Relaxed structures from a DFT study of these cases:
- the reaction [C5H6O2]H* + Hf(NMe2)4 → [C5H6O2]Hf(NMe2)3* + HNMe2 (Hf(NMe2)4 = tetrakis(dimethylamido)hafnium) at a full inhibitor layer of acetylacetone (enol) (bound by Hacac → C5H7O2* + ½ H2; 2.5 per nm²), less one molecule per cell, on bare Ru(0001)
- tetrakis(dimethylamido)hafnium adsorbed on a full inhibitor layer of acetylacetone (enol) (bound by Hacac → C5H7O2* + ½ H2; 2.5 per nm²), less one molecule per cell, on bare Ru(0001)
- the reaction Hf(NMe2)4 → C8H23HfN4* + H* (by C-H scission; Hf(NMe2)4 = tetrakis(dimethylamido)hafnium) at a full inhibitor layer of acetylacetone (enol) (bound by Hacac → C5H7O2* + ½ H2; 2.5 per nm²), less one molecule per cell, on bare Ru(0001)
- the reaction Hf(NMe2)4 → Hf(NMe2)3* + NMe2* (Hf(NMe2)4 = tetrakis(dimethylamido)hafnium) at a full inhibitor layer of acetylacetone (enol) (bound by Hacac → C5H7O2* + ½ H2; 2.5 per nm²), less one molecule per cell, on bare Ru(0001)
- the reaction Hf(NMe2)4 → Hf(NMe2)3* + NMe2* (Hf(NMe2)4 = tetrakis(dimethylamido)hafnium) at a full inhibitor layer of acetylacetone (enol) (bound by Hacac → C5H7O2* + ½ H2; 2.5 per nm²) on bare Ru(0001)
- the reaction [C5H6O2]H* + Hf(NMe2)4 → [C5H6O2]Hf(NMe2)3* + HNMe2 (Hf(NMe2)4 = tetrakis(dimethylamido)hafnium) at a full inhibitor layer of acetylacetone (enol) (bound by Hacac → C5H7O2* + ½ H2; 2.5 per nm²) on bare Ru(0001)
- tetrakis(dimethylamido)hafnium adsorbed on a full inhibitor layer of acetylacetone (enol) (bound by Hacac → C5H7O2* + ½ H2; 2.5 per nm²) on bare Ru(0001)
- the reaction Hf(NMe2)4 → C8H23HfN4* + H* (by C-H scission; Hf(NMe2)4 = tetrakis(dimethylamido)hafnium) at a full inhibitor layer of acetylacetone (enol) (bound by Hacac → C5H7O2* + ½ H2; 2.5 per nm²) on bare Ru(0001)

They can include metastable forms and reference structures, such as a clean host or a free molecule. Learned potentials proposed many of the starting structures, and made any amorphous part.

A slab (C28H52HfN4O8Ru100), relaxed in r2SCAN+rVV10 with the first 50 atoms held:
193
Lattice="13.485 0 0 -6.7425 11.6784 0 0 0 30" pbc="T T F"
Ru 0 1.557 6
Ru 2.697 1.557 6
Ru 5.394 1.557 6
Ru 8.091 1.557 6
Ru 10.788 1.557 6
Ru -1.349 3.893 6
Ru 1.348 3.893 6
Ru 4.045 3.893 6
Ru 6.742 3.893 6
Ru 9.439 3.893 6
Ru -2.697 6.229 6
Ru 0 6.229 6
Ru 2.697 6.229 6
Ru 5.394 6.229 6
Ru 8.091 6.229 6
Ru -4.046 8.564 6
Ru -1.349 8.564 6
Ru 1.348 8.564 6
Ru 4.045 8.564 6
Ru 6.742 8.564 6
Ru -5.394 10.9 6
Ru -2.697 10.9 6
Ru 0 10.9 6
Ru 2.697 10.9 6
Ru 5.394 10.9 6
Ru 1.348 0.779 8.126
Ru 4.045 0.779 8.126
Ru 6.742 0.779 8.126
Ru 9.439 0.779 8.126
Ru 12.136 0.779 8.126
Ru 0 3.114 8.126
Ru 2.697 3.114 8.126
Ru 5.394 3.114 8.126
Ru 8.091 3.114 8.126
Ru 10.788 3.114 8.126
Ru -1.349 5.45 8.126
Ru 1.348 5.45 8.126
Ru 4.045 5.45 8.126
Ru 6.742 5.45 8.126
Ru 9.439 5.45 8.126
Ru -2.697 7.786 8.126
Ru 0 7.786 8.126
Ru 2.697 7.786 8.126
Ru 5.394 7.786 8.126
Ru 8.091 7.786 8.126
Ru -4.046 10.121 8.126
Ru -1.349 10.121 8.126
Ru 1.348 10.121 8.126
Ru 4.045 10.121 8.126
Ru 6.742 10.121 8.126
Ru 5.393 1.559 10.244
Ru -1.343 3.895 10.249
Ru 1.355 3.895 10.24
Ru 4.042 3.894 10.239
Ru -2.708 6.228 10.25
Ru 2.71 6.223 10.243
Ru 5.396 6.227 10.238
Ru -1.352 8.567 10.248
Ru 1.352 8.574 10.248
Ru 0.013 10.912 10.239
Ru 2.714 10.904 10.227
Ru 2.689 1.547 10.253
Ru 0.001 1.551 10.255
Ru 8.102 1.551 10.258
Ru 10.788 1.553 10.252
Ru 6.748 3.898 10.254
Ru 9.441 3.898 10.253
Ru 0.01 6.222 10.256
Ru 8.09 6.241 10.258
Ru -4.052 8.554 10.257
Ru 4.042 8.557 10.275
Ru 6.742 8.567 10.283
Ru -5.404 10.902 10.261
Ru -2.704 10.906 10.252
Ru 5.384 10.903 10.257
Ru 1.334 0.794 12.339
Ru 4.031 0.823 12.315
Ru 6.704 0.78 12.286
Ru 12.144 0.77 12.286
Ru -0.008 3.107 12.271
Ru 2.697 3.118 12.261
Ru 5.401 3.115 12.256
Ru 8.09 3.114 12.314
Ru 10.841 3.107 12.277
Ru -1.33 5.433 12.27
Ru 6.747 5.428 12.277
Ru -2.656 7.774 12.294
Ru -0.015 7.794 12.254
Ru 2.669 7.808 12.305
Ru 5.373 7.771 12.33
Ru -4.03 10.117 12.289
Ru -1.346 10.124 12.258
Ru 1.313 10.102 12.323
Ru 4.065 10.129 12.292
Ru 6.683 10.143 12.311
Ru 4.097 5.373 12.447
Ru 9.474 5.423 12.35
Ru 1.305 5.456 12.358
Ru 8.061 7.817 12.425
Ru 9.5 0.808 12.454
O 6.796 0.643 14.379
C 9.406 1.75 14.449
C 4.795 5.81 14.445
C 2.3 6.233 14.439
O 2.545 7.547 14.399
O -2.791 7.706 14.404
C 8.184 8.995 14.437
C 1.08 11.474 14.438
O 1.488 0.975 14.479
C 3.87 1.001 14.495
O 8.298 2.642 14.492
C 3.446 5.347 14.524
C 9.766 5.52 14.52
C 0.971 5.737 14.525
C -3.882 6.935 14.461
O 5.036 7.212 14.537
H -3.385 9.062 14.534
O -4.132 9.77 14.452
C 0.838 10.073 14.473
H 6.692 10.607 14.465
H -2.778 11.586 14.515
C 9.151 0.351 14.556
H 7.504 2.011 14.563
H 11.071 3.169 14.605
H 6.851 5.079 14.604
H 4.099 7.597 14.6
C 8.317 7.586 14.575
H -0.187 9.805 14.734
H -2.723 5.225 14.844
H 0.205 6.463 14.787
H 3.267 4.355 14.923
H 0.826 4.748 14.943
H 1.589 9.428 14.92
C 2.594 1.405 15.007
H 4.712 1.463 15.003
H 8.97 4.943 14.98
H 7.494 7.044 15.018
C 7.033 9.726 15.047
H 3.18 11.392 14.971
C 10.607 2.323 15.133
H 5.607 3.957 15.132
C 5.878 5.016 15.115
H 11.374 1.556 15.235
H 6.195 9.055 15.206
H 0.393 1.795 15.288
H -0.989 8.069 15.853
H 4.065 9.479 15.931
O 0.148 2.439 16.025
H 7.366 10.152 16.002
C 2.498 2.301 16.122
H 10.321 2.687 16.128
H 6.022 5.371 16.145
H -2.156 10.225 16.544
H 3.409 2.606 16.619
C 1.302 2.784 16.581
H 6.42 0.909 16.901
H 7.71 2.114 16.928
H 3.071 7.221 16.9
H 0.348 7.501 16.864
C -0.63 7.989 16.889
C 3.994 9.789 16.989
H 3.926 10.881 17.01
H 0.652 4.638 17.375
H -1.334 7.322 17.413
C 7.155 1.393 17.547
N -0.535 9.278 17.534
H 4.943 9.501 17.469
C -1.797 9.984 17.558
C 1.168 3.735 17.714
N 2.861 9.197 17.656
C 3.024 7.771 17.853
N 8.044 0.42 18.142
H 2.138 4.007 18.122
H -2.585 9.395 18.053
H -1.706 10.932 18.101
H 9.719 1.7 18.348
H 6.616 1.976 18.313
Hf 1.149 10.073 18.329
H 2.187 7.364 18.432
H 3.945 7.546 18.413
H 0.554 3.29 18.501
C 9.064 1.054 18.953
H 9.705 0.304 19.433
H 8.633 1.675 19.754
N 1.132 9.583 20.317
H -0.95 9.347 20.463
H 3.218 9.669 20.529
C -0.058 9.306 21.092
C 2.322 9.518 21.136
H -0.022 8.304 21.549
H 2.42 8.538 21.629
H -0.189 10.028 21.913
H 2.32 10.279 21.933

A slab (C28H52HfN4O8Ru100), relaxed in r2SCAN+rVV10 with the first 50 atoms held:
193
Lattice="13.485 0 0 -6.7425 11.6784 0 0 0 30" pbc="T T F"
Ru 0 1.557 6
Ru 2.697 1.557 6
Ru 5.394 1.557 6
Ru 8.091 1.557 6
Ru 10.788 1.557 6
Ru -1.349 3.893 6
Ru 1.348 3.893 6
Ru 4.045 3.893 6
Ru 6.742 3.893 6
Ru 9.439 3.893 6
Ru -2.697 6.229 6
Ru 0 6.229 6
Ru 2.697 6.229 6
Ru 5.394 6.229 6
Ru 8.091 6.229 6
Ru -4.046 8.564 6
Ru -1.349 8.564 6
Ru 1.348 8.564 6
Ru 4.045 8.564 6
Ru 6.742 8.564 6
Ru -5.394 10.9 6
Ru -2.697 10.9 6
Ru 0 10.9 6
Ru 2.697 10.9 6
Ru 5.394 10.9 6
Ru 1.348 0.779 8.126
Ru 4.045 0.779 8.126
Ru 6.742 0.779 8.126
Ru 9.439 0.779 8.126
Ru 12.136 0.779 8.126
Ru 0 3.114 8.126
Ru 2.697 3.114 8.126
Ru 5.394 3.114 8.126
Ru 8.091 3.114 8.126
Ru 10.788 3.114 8.126
Ru -1.349 5.45 8.126
Ru 1.348 5.45 8.126
Ru 4.045 5.45 8.126
Ru 6.742 5.45 8.126
Ru 9.439 5.45 8.126
Ru -2.697 7.786 8.126
Ru 0 7.786 8.126
Ru 2.697 7.786 8.126
Ru 5.394 7.786 8.126
Ru 8.091 7.786 8.126
Ru -4.046 10.121 8.126
Ru -1.349 10.121 8.126
Ru 1.348 10.121 8.126
Ru 4.045 10.121 8.126
Ru 6.742 10.121 8.126
Ru 2.682 1.556 10.239
Ru 5.399 1.561 10.237
Ru 1.358 3.895 10.248
Ru 2.709 6.219 10.246
Ru 5.396 6.226 10.24
Ru 1.352 8.572 10.244
Ru -2.699 10.889 10.244
Ru 0.012 10.911 10.235
Ru 2.717 10.905 10.223
Ru -0.001 1.553 10.25
Ru 8.102 1.553 10.259
Ru 10.785 1.551 10.253
Ru -1.342 3.892 10.253
Ru 4.033 3.898 10.251
Ru 6.749 3.898 10.255
Ru 9.442 3.898 10.257
Ru -2.707 6.228 10.252
Ru 0.011 6.217 10.259
Ru 8.093 6.241 10.262
Ru -4.051 8.553 10.258
Ru -1.349 8.566 10.251
Ru 4.043 8.557 10.271
Ru 6.744 8.564 10.28
Ru -5.402 10.901 10.26
Ru 5.382 10.901 10.253
Ru 5.413 3.124 12.249
Ru 1.31 0.78 12.325
Ru 4.039 0.791 12.275
Ru 6.703 0.784 12.281
Ru 12.139 0.769 12.283
Ru 2.73 3.043 12.336
Ru -0.009 3.103 12.274
Ru 8.091 3.119 12.314
Ru 10.845 3.104 12.28
Ru -1.328 5.432 12.273
Ru 6.75 5.431 12.279
Ru -2.651 7.781 12.3
Ru -0.005 7.782 12.253
Ru 2.671 7.809 12.298
Ru 5.373 7.775 12.325
Ru -4.027 10.12 12.29
Ru -1.344 10.133 12.261
Ru 1.31 10.107 12.302
Ru 4.062 10.133 12.288
Ru 6.682 10.138 12.308
Ru 9.479 5.428 12.354
Ru 1.309 5.455 12.364
Ru 8.068 7.816 12.42
Ru 9.489 0.809 12.469
Ru 4.097 5.388 12.452
H 4.003 0.845 14.137
C 3.564 1.923 14.182
O 6.749 0.672 14.386
O 1.431 0.933 14.448
C 4.818 5.875 14.446
O 2.551 7.586 14.395
O -2.768 7.74 14.417
C 0.777 10.091 14.414
H 6.64 10.583 14.427
C 1.029 11.494 14.428
C 9.369 1.759 14.455
O 8.266 2.657 14.495
C 3.476 5.403 14.534
C 9.782 5.553 14.522
C 0.996 5.765 14.546
C 2.32 6.273 14.45
C -3.859 6.972 14.468
O 5.042 7.28 14.521
C 8.199 9.029 14.451
H -3.373 9.119 14.547
O -4.129 9.812 14.458
C 9.105 0.36 14.569
H 7.466 2.033 14.555
H 10.993 3.208 14.585
H 6.882 5.159 14.589
C 8.338 7.622 14.577
H 4.1 7.655 14.588
H 4.308 2.498 14.737
H -0.256 9.831 14.654
H -2.706 5.258 14.844
H 0.229 6.49 14.813
C 2.315 1.778 14.892
H 3.305 4.413 14.929
H 1.509 9.433 14.87
H 0.873 4.78 14.987
H 8.986 4.979 14.988
H 7.517 7.079 15.021
C 7.032 9.747 15.047
H 3.122 11.397 15.002
C 10.57 2.345 15.122
C 5.919 5.11 15.122
H 11.357 1.601 15.205
H 5.664 4.052 15.189
H 6.218 9.058 15.253
H 0.295 1.067 15.521
H -1.922 10.711 15.697
H 7.364 10.234 15.972
C 2.041 2.469 16.113
H 10.299 2.699 16.126
H 6.082 5.504 16.134
H 3.564 9.489 16.08
H -0.889 8.42 16.17
O -0.066 1.449 16.383
H 2.792 3.124 16.531
H 7.527 1.289 16.724
C 0.873 2.287 16.803
C -1.856 10.876 16.784
H 4.983 0.276 16.939
H 2.298 8.618 16.947
H 4.333 11.653 16.919
C 3.137 9.307 17.083
C -0.875 8.733 17.224
H -2.819 10.554 17.214
H 6.444 2.499 17.411
N -0.745 10.168 17.377
C 7.384 1.951 17.589
H 8.204 2.687 17.568
H -0.044 8.211 17.715
H -1.808 8.362 17.678
H 3.914 8.786 17.666
N 2.719 10.533 17.721
H -0.375 3.576 17.925
C 3.839 11.438 17.879
C 0.534 2.984 18.069
H 10.257 0.713 18.306
H 1.339 3.639 18.392
Hf 0.835 10.886 18.455
H 4.614 11.017 18.539
N 7.356 1.187 18.817
H 0.319 2.254 18.852
C 7.194 2.01 19.989
H 6.253 2.58 19.959
H 8.01 2.742 20.087
H -1.329 9.764 20.207
N 0.767 9.919 20.241
H 2.837 9.837 20.569
C -0.481 9.489 20.84
H 7.186 1.39 20.886
H -0.508 8.397 20.981
C 1.905 9.53 21.047
H 1.943 8.439 21.193
H -0.636 9.946 21.829
H 1.869 9.987 22.047

A slab (C20H28O8Ru100), relaxed in r2SCAN+rVV10 with the first 50 atoms held:
156
Lattice="13.485 0 0 -6.7425 11.6784 0 0 0 27.5" pbc="T T F"
Ru 0 1.557 6
Ru 2.697 1.557 6
Ru 5.394 1.557 6
Ru 8.091 1.557 6
Ru 10.788 1.557 6
Ru -1.349 3.893 6
Ru 1.348 3.893 6
Ru 4.045 3.893 6
Ru 6.742 3.893 6
Ru 9.439 3.893 6
Ru -2.697 6.229 6
Ru 0 6.229 6
Ru 2.697 6.229 6
Ru 5.394 6.229 6
Ru 8.091 6.229 6
Ru -4.046 8.564 6
Ru -1.349 8.564 6
Ru 1.348 8.564 6
Ru 4.045 8.564 6
Ru 6.742 8.564 6
Ru -5.394 10.9 6
Ru -2.697 10.9 6
Ru 0 10.9 6
Ru 2.697 10.9 6
Ru 5.394 10.9 6
Ru 1.348 0.779 8.126
Ru 4.045 0.779 8.126
Ru 6.742 0.779 8.126
Ru 9.439 0.779 8.126
Ru 12.136 0.779 8.126
Ru 0 3.114 8.126
Ru 2.697 3.114 8.126
Ru 5.394 3.114 8.126
Ru 8.091 3.114 8.126
Ru 10.788 3.114 8.126
Ru -1.349 5.45 8.126
Ru 1.348 5.45 8.126
Ru 4.045 5.45 8.126
Ru 6.742 5.45 8.126
Ru 9.439 5.45 8.126
Ru -2.697 7.786 8.126
Ru 0 7.786 8.126
Ru 2.697 7.786 8.126
Ru 5.394 7.786 8.126
Ru 8.091 7.786 8.126
Ru -4.046 10.121 8.126
Ru -1.349 10.121 8.126
Ru 1.348 10.121 8.126
Ru 4.045 10.121 8.126
Ru 6.742 10.121 8.126
Ru -0.001 1.554 10.249
Ru 2.682 1.556 10.238
Ru 5.399 1.562 10.237
Ru 1.358 3.895 10.246
Ru 2.709 6.22 10.247
Ru 5.397 6.226 10.239
Ru -1.348 8.566 10.25
Ru 1.352 8.574 10.246
Ru -2.7 10.889 10.243
Ru 0.014 10.911 10.237
Ru 2.714 10.903 10.225
Ru 10.785 1.55 10.255
Ru 8.103 1.552 10.261
Ru -1.343 3.891 10.253
Ru 4.032 3.899 10.251
Ru 6.751 3.897 10.257
Ru 9.441 3.897 10.258
Ru -2.707 6.227 10.25
Ru 0.011 6.216 10.259
Ru 8.093 6.241 10.261
Ru -4.051 8.553 10.257
Ru 4.044 8.557 10.269
Ru 6.746 8.564 10.278
Ru -5.401 10.901 10.259
Ru 5.382 10.902 10.252
Ru 5.412 3.124 12.249
Ru 1.31 0.781 12.324
Ru 4.036 0.792 12.272
Ru 6.7 0.784 12.282
Ru 12.14 0.771 12.283
Ru 2.729 3.045 12.335
Ru -0.009 3.105 12.275
Ru 8.091 3.114 12.321
Ru 10.844 3.102 12.28
Ru -1.327 5.43 12.272
Ru 6.751 5.43 12.279
Ru -2.649 7.777 12.297
Ru -0.006 7.779 12.252
Ru 2.676 7.815 12.299
Ru 5.377 7.777 12.321
Ru -4.024 10.119 12.29
Ru -1.346 10.132 12.259
Ru 1.302 10.105 12.315
Ru 4.065 10.134 12.286
Ru 6.682 10.139 12.305
Ru 9.48 5.426 12.351
Ru 1.31 5.46 12.362
Ru 8.073 7.818 12.419
Ru 9.488 0.808 12.474
Ru 4.097 5.391 12.453
H 3.994 0.854 14.138
C 3.562 1.934 14.175
O 6.719 0.663 14.389
O 1.427 0.949 14.448
C 4.833 5.887 14.438
O 2.582 7.618 14.405
O -2.748 7.729 14.415
C 0.713 10.072 14.435
H 6.679 10.59 14.425
C 0.984 11.471 14.441
C 9.35 1.72 14.465
O 8.257 2.631 14.504
C 3.488 5.424 14.534
C 9.793 5.544 14.519
C 1.012 5.807 14.539
C 2.34 6.306 14.454
C -3.84 6.963 14.466
O 5.063 7.291 14.511
C 8.226 9.027 14.45
H -3.347 9.108 14.54
O -4.098 9.806 14.458
C 9.069 0.322 14.568
H 7.452 2.015 14.571
H 10.997 3.138 14.62
H 6.894 5.159 14.574
C 8.359 7.619 14.574
H 4.119 7.669 14.582
H 4.307 2.511 14.727
H -0.327 9.821 14.671
H -2.697 5.238 14.836
H 0.251 6.54 14.804
C 2.308 1.805 14.879
H 3.309 4.436 14.931
H 1.438 9.403 14.889
H 0.879 4.826 14.986
H 8.994 4.973 14.984
H 7.535 7.079 15.019
C 7.062 9.75 15.044
H 3.081 11.348 14.996
C 5.933 5.119 15.112
H 11.321 1.526 15.247
C 10.549 2.285 15.153
H 5.673 4.063 15.189
H 6.244 9.064 15.242
H 0.281 1.108 15.518
H 7.392 10.231 15.972
C 2.029 2.52 16.084
H 6.106 5.52 16.119
H 10.268 2.643 16.151
O -0.08 1.508 16.37
H 2.779 3.181 16.493
C 0.859 2.355 16.774
H -0.392 3.669 17.863
C 0.518 3.084 18.021
H 1.322 3.749 18.326
H 0.307 2.374 18.824

A slab (C20H28O8Ru100), relaxed in r2SCAN+rVV10 with the first 50 atoms held:
156
Lattice="13.485 0 0 -6.7425 11.6784 0 0 0 27.5" pbc="T T F"
Ru 0 1.557 6
Ru 2.697 1.557 6
Ru 5.394 1.557 6
Ru 8.091 1.557 6
Ru 10.788 1.557 6
Ru -1.349 3.893 6
Ru 1.348 3.893 6
Ru 4.045 3.893 6
Ru 6.742 3.893 6
Ru 9.439 3.893 6
Ru -2.697 6.229 6
Ru 0 6.229 6
Ru 2.697 6.229 6
Ru 5.394 6.229 6
Ru 8.091 6.229 6
Ru -4.046 8.564 6
Ru -1.349 8.564 6
Ru 1.348 8.564 6
Ru 4.045 8.564 6
Ru 6.742 8.564 6
Ru -5.394 10.9 6
Ru -2.697 10.9 6
Ru 0 10.9 6
Ru 2.697 10.9 6
Ru 5.394 10.9 6
Ru 1.348 0.779 8.126
Ru 4.045 0.779 8.126
Ru 6.742 0.779 8.126
Ru 9.439 0.779 8.126
Ru 12.136 0.779 8.126
Ru 0 3.114 8.126
Ru 2.697 3.114 8.126
Ru 5.394 3.114 8.126
Ru 8.091 3.114 8.126
Ru 10.788 3.114 8.126
Ru -1.349 5.45 8.126
Ru 1.348 5.45 8.126
Ru 4.045 5.45 8.126
Ru 6.742 5.45 8.126
Ru 9.439 5.45 8.126
Ru -2.697 7.786 8.126
Ru 0 7.786 8.126
Ru 2.697 7.786 8.126
Ru 5.394 7.786 8.126
Ru 8.091 7.786 8.126
Ru -4.046 10.121 8.126
Ru -1.349 10.121 8.126
Ru 1.348 10.121 8.126
Ru 4.045 10.121 8.126
Ru 6.742 10.121 8.126
Ru -0.001 1.554 10.249
Ru 2.682 1.556 10.238
Ru 5.399 1.561 10.238
Ru 1.357 3.896 10.246
Ru 2.709 6.22 10.247
Ru 5.397 6.226 10.239
Ru -1.349 8.566 10.249
Ru 1.352 8.573 10.246
Ru -2.7 10.89 10.242
Ru 0.013 10.911 10.237
Ru 2.715 10.904 10.225
Ru 8.102 1.552 10.261
Ru 10.784 1.55 10.254
Ru -1.343 3.892 10.253
Ru 4.033 3.899 10.251
Ru 6.75 3.897 10.256
Ru 9.441 3.897 10.257
Ru -2.707 6.227 10.251
Ru 0.011 6.217 10.26
Ru 8.093 6.241 10.261
Ru -4.051 8.554 10.257
Ru 4.043 8.557 10.269
Ru 6.745 8.564 10.279
Ru -5.402 10.901 10.26
Ru 5.382 10.901 10.252
Ru 5.413 3.124 12.249
Ru 1.309 0.782 12.324
Ru 4.037 0.792 12.273
Ru 6.7 0.784 12.284
Ru 12.138 0.771 12.282
Ru 2.729 3.045 12.334
Ru -0.011 3.105 12.273
Ru 8.09 3.115 12.32
Ru 10.845 3.103 12.279
Ru -1.328 5.43 12.272
Ru 6.751 5.43 12.279
Ru -2.65 7.779 12.297
Ru -0.006 7.78 12.253
Ru 2.675 7.813 12.3
Ru 5.377 7.777 12.322
Ru -4.024 10.12 12.289
Ru -1.346 10.132 12.258
Ru 1.302 10.105 12.315
Ru 4.064 10.134 12.286
Ru 6.682 10.139 12.305
Ru 9.48 5.426 12.352
Ru 1.31 5.46 12.364
Ru 8.073 7.818 12.419
Ru 9.488 0.809 12.472
Ru 4.098 5.391 12.452
H 3.996 0.85 14.135
C 3.563 1.931 14.174
O 6.73 0.664 14.39
O 1.423 0.953 14.447
C 4.832 5.883 14.438
O 2.578 7.609 14.403
O -2.753 7.732 14.414
C 8.221 9.03 14.448
C 0.736 10.076 14.439
H 6.67 10.591 14.417
C 1 11.477 14.439
C 9.357 1.732 14.463
O 8.259 2.637 14.504
C 3.487 5.418 14.533
C 9.789 5.547 14.519
C 1.01 5.797 14.54
C 2.338 6.297 14.453
C -3.845 6.966 14.465
O 5.06 7.287 14.511
H -3.352 9.113 14.541
O -4.103 9.81 14.458
C 9.084 0.333 14.568
H 7.457 2.017 14.57
H 10.992 3.164 14.626
H 6.894 5.159 14.573
C 8.354 7.622 14.574
H 4.116 7.665 14.582
H 4.309 2.506 14.725
H -0.3 9.82 14.685
H -2.701 5.244 14.839
H 0.248 6.527 14.809
C 2.311 1.8 14.881
H 3.31 4.43 14.93
H 1.469 9.414 14.889
H 0.88 4.815 14.985
H 8.991 4.976 14.986
H 7.53 7.082 15.017
C 7.055 9.753 15.039
H 3.099 11.364 14.996
C 5.933 5.116 15.111
H 11.333 1.549 15.234
C 10.555 2.302 15.151
H 5.675 4.06 15.186
H 6.239 9.066 15.24
H 0.28 1.114 15.523
H 7.384 10.24 15.964
C 2.041 2.507 16.093
H 6.104 5.516 16.119
H 10.274 2.646 16.154
O -0.075 1.51 16.379
H 2.798 3.16 16.504
C 0.873 2.346 16.786
H -0.355 3.672 17.886
C 0.542 3.067 18.04
H 1.358 3.713 18.355
H 0.313 2.352 18.833

A slab (C20H28O8Ru100), relaxed in r2SCAN+rVV10 with the first 50 atoms held:
156
Lattice="13.485 0 0 -6.7425 11.6784 0 0 0 27.5" pbc="T T F"
Ru 0 1.557 6
Ru 2.697 1.557 6
Ru 5.394 1.557 6
Ru 8.091 1.557 6
Ru 10.788 1.557 6
Ru -1.349 3.893 6
Ru 1.348 3.893 6
Ru 4.045 3.893 6
Ru 6.742 3.893 6
Ru 9.439 3.893 6
Ru -2.697 6.229 6
Ru 0 6.229 6
Ru 2.697 6.229 6
Ru 5.394 6.229 6
Ru 8.091 6.229 6
Ru -4.046 8.564 6
Ru -1.349 8.564 6
Ru 1.348 8.564 6
Ru 4.045 8.564 6
Ru 6.742 8.564 6
Ru -5.394 10.9 6
Ru -2.697 10.9 6
Ru 0 10.9 6
Ru 2.697 10.9 6
Ru 5.394 10.9 6
Ru 1.348 0.779 8.126
Ru 4.045 0.779 8.126
Ru 6.742 0.779 8.126
Ru 9.439 0.779 8.126
Ru 12.136 0.779 8.126
Ru 0 3.114 8.126
Ru 2.697 3.114 8.126
Ru 5.394 3.114 8.126
Ru 8.091 3.114 8.126
Ru 10.788 3.114 8.126
Ru -1.349 5.45 8.126
Ru 1.348 5.45 8.126
Ru 4.045 5.45 8.126
Ru 6.742 5.45 8.126
Ru 9.439 5.45 8.126
Ru -2.697 7.786 8.126
Ru 0 7.786 8.126
Ru 2.697 7.786 8.126
Ru 5.394 7.786 8.126
Ru 8.091 7.786 8.126
Ru -4.046 10.121 8.126
Ru -1.349 10.121 8.126
Ru 1.348 10.121 8.126
Ru 4.045 10.121 8.126
Ru 6.742 10.121 8.126
Ru 5.392 1.56 10.244
Ru -1.343 3.894 10.248
Ru 1.355 3.897 10.241
Ru 4.041 3.895 10.238
Ru -2.709 6.229 10.25
Ru 2.708 6.223 10.245
Ru 5.397 6.226 10.239
Ru -1.353 8.567 10.248
Ru 1.351 8.573 10.245
Ru 0.013 10.915 10.238
Ru 2.714 10.904 10.224
Ru 2.689 1.547 10.253
Ru 0.001 1.552 10.255
Ru 8.103 1.551 10.262
Ru 10.786 1.552 10.252
Ru 6.75 3.897 10.257
Ru 9.439 3.898 10.255
Ru 0.01 6.22 10.256
Ru 8.09 6.241 10.257
Ru -4.053 8.553 10.26
Ru 4.044 8.557 10.273
Ru 6.744 8.567 10.281
Ru -5.402 10.902 10.259
Ru -2.705 10.906 10.254
Ru 5.384 10.904 10.254
Ru 1.332 0.794 12.336
Ru 4.029 0.825 12.316
Ru 6.702 0.783 12.29
Ru 12.144 0.77 12.285
Ru -0.009 3.11 12.273
Ru 2.697 3.121 12.263
Ru 5.4 3.116 12.257
Ru 8.093 3.111 12.322
Ru 10.84 3.105 12.274
Ru -1.331 5.43 12.269
Ru 6.75 5.428 12.277
Ru 9.478 5.422 12.348
Ru -2.654 7.775 12.296
Ru -0.013 7.79 12.25
Ru 2.674 7.814 12.302
Ru 5.376 7.77 12.329
Ru -4.033 10.114 12.29
Ru -1.345 10.127 12.255
Ru 1.307 10.101 12.315
Ru 4.069 10.132 12.288
Ru 6.682 10.143 12.302
Ru 4.098 5.375 12.446
Ru 1.304 5.465 12.366
Ru 8.062 7.825 12.434
Ru 9.502 0.805 12.465
O 6.786 0.641 14.388
C 4.795 5.815 14.438
C 2.308 6.274 14.45
O 2.577 7.581 14.405
O -2.763 7.707 14.417
C 8.192 8.976 14.446
C 0.786 10.056 14.45
C 1.055 11.455 14.438
O 1.48 0.98 14.475
C 3.861 0.992 14.496
C 9.405 1.713 14.46
O 8.307 2.619 14.512
C 3.439 5.368 14.524
C 9.8 5.514 14.516
C 0.967 5.812 14.534
C -3.848 6.93 14.469
O 5.049 7.216 14.526
H -3.374 9.062 14.536
O -4.127 9.762 14.45
H 6.734 10.602 14.531
H -2.799 11.578 14.525
C 9.135 0.313 14.562
H 7.507 1.997 14.577
H 11.062 3.129 14.635
H 6.845 5.072 14.6
H 4.112 7.608 14.593
C 8.344 7.569 14.581
H -0.247 9.802 14.7
H -2.686 5.214 14.828
H 0.222 6.562 14.795
H 3.248 4.378 14.923
H 1.523 9.392 14.89
C 2.587 1.409 15.001
H 4.703 1.447 15.007
H 0.793 4.829 14.955
H 9.006 4.934 14.976
H 7.529 7.016 15.025
H 3.155 11.343 14.981
H 5.594 3.957 15.128
C 5.87 5.014 15.111
C 7.051 9.701 15.088
H 11.38 1.505 15.227
C 10.61 2.271 15.152
H 6.2 9.041 15.221
H 0.386 1.821 15.264
O 0.141 2.466 16
C 2.49 2.307 16.113
H 6.017 5.369 16.139
H 7.393 10.079 16.059
H 10.333 2.612 16.157
H 3.399 2.604 16.617
C 1.294 2.796 16.566
H 0.719 4.679 17.352
C 1.159 3.742 17.703
H 2.123 3.95 18.162
H 0.479 3.328 18.451
